Relaxed point defects in Sr2GaNbO6 (I4/m)

Each is one defect in a periodic cell, named by the atoms that it adds and removes. Nearby atoms may have rearranged, and its site needn't be the most stable one. Unless it was free, the lattice is the bulk crystal's, which may come from another functional.

One O vacancy (Ga8Nb8O47Sr16), relaxed in r2SCAN:
79
Lattice="-11.1237 0 0 0 -11.1237 0 5.5619 5.5619 7.9278" pbc="T T T"
Ga -10.729 -10.797 0
O -4.067 -9.862 0
O -6.925 -9.662 0
O -1.273 -9.574 0
Nb -8.344 -8.306 0
Nb -2.778 -8.331 0
O -9.958 -7.203 0
O -4.367 -7.119 0
O -7.156 -6.833 0
O -1.581 -6.774 0
Ga -0.01 -5.567 0
Ga -5.531 -5.541 0
O -9.572 -4.372 0
O -4.024 -4.326 0
O -6.813 -4.057 0
O -1.228 -4.027 0
Nb -8.347 -2.79 0
Nb -2.745 -2.746 0
O -9.859 -1.552 0
O -4.327 -1.537 0
O -7.08 -1.278 0
O -1.557 -1.27 0
Ga -5.56 -0.011 0
Sr -2.724 0.003 1.933
O -8.439 -8.441 1.955
Sr -5.534 -8.35 1.991
O -2.79 -8.336 1.985
Sr -0.035 -8.314 2.046
O -5.594 -5.581 1.965
O -0.006 -5.588 1.982
Sr -8.333 -5.522 2.012
Sr -2.786 -5.531 1.971
O -8.349 -2.797 1.983
Sr -5.544 -2.783 1.952
O -2.775 -2.777 1.988
Sr -0.009 -2.721 1.951
Sr -8.275 -0.045 2.041
O -5.562 0.014 1.984
O 0.005 -0.006 2.013
O -6.819 -7.113 3.915
O -4.023 -6.808 3.949
O -4.33 -4.023 3.912
O 1.237 -4.014 3.948
O -6.809 -1.533 3.933
Ga -2.78 -8.341 3.963
O -1.247 -7.095 3.995
O 1.542 -6.805 3.954
Nb -5.559 -5.561 3.958
Nb 0.016 -5.55 3.961
O -7.108 -4.319 3.975
O -1.543 -4.323 3.965
Ga -2.786 -2.787 3.957
Ga 2.782 -2.779 3.964
O -1.257 -1.552 4.013
O -4.02 -1.243 3.974
O 1.538 -1.246 3.979
Nb -5.546 0.011 3.967
Nb 0.003 0.001 3.97
O -7.105 1.239 3.963
O -1.546 1.243 3.953
O -4.325 1.548 3.979
O 1.232 1.539 4.016
Ga 2.776 2.775 3.971
O -5.557 -5.567 5.915
Sr -2.714 -5.607 5.887
O 0 -5.548 5.944
Sr -5.597 -2.752 5.882
Sr 0.028 -2.788 5.937
O 2.772 -2.774 5.943
O -5.567 -0.026 5.946
Sr -2.771 0.039 5.916
O -2.787 2.765 5.945
O 2.787 2.785 5.94
Sr 2.838 -5.559 5.995
O -2.877 -2.879 5.972
O -0.032 -0.019 5.963
Sr 2.776 0.031 5.957
Sr -5.571 2.841 5.977
Sr 0.018 2.779 5.975
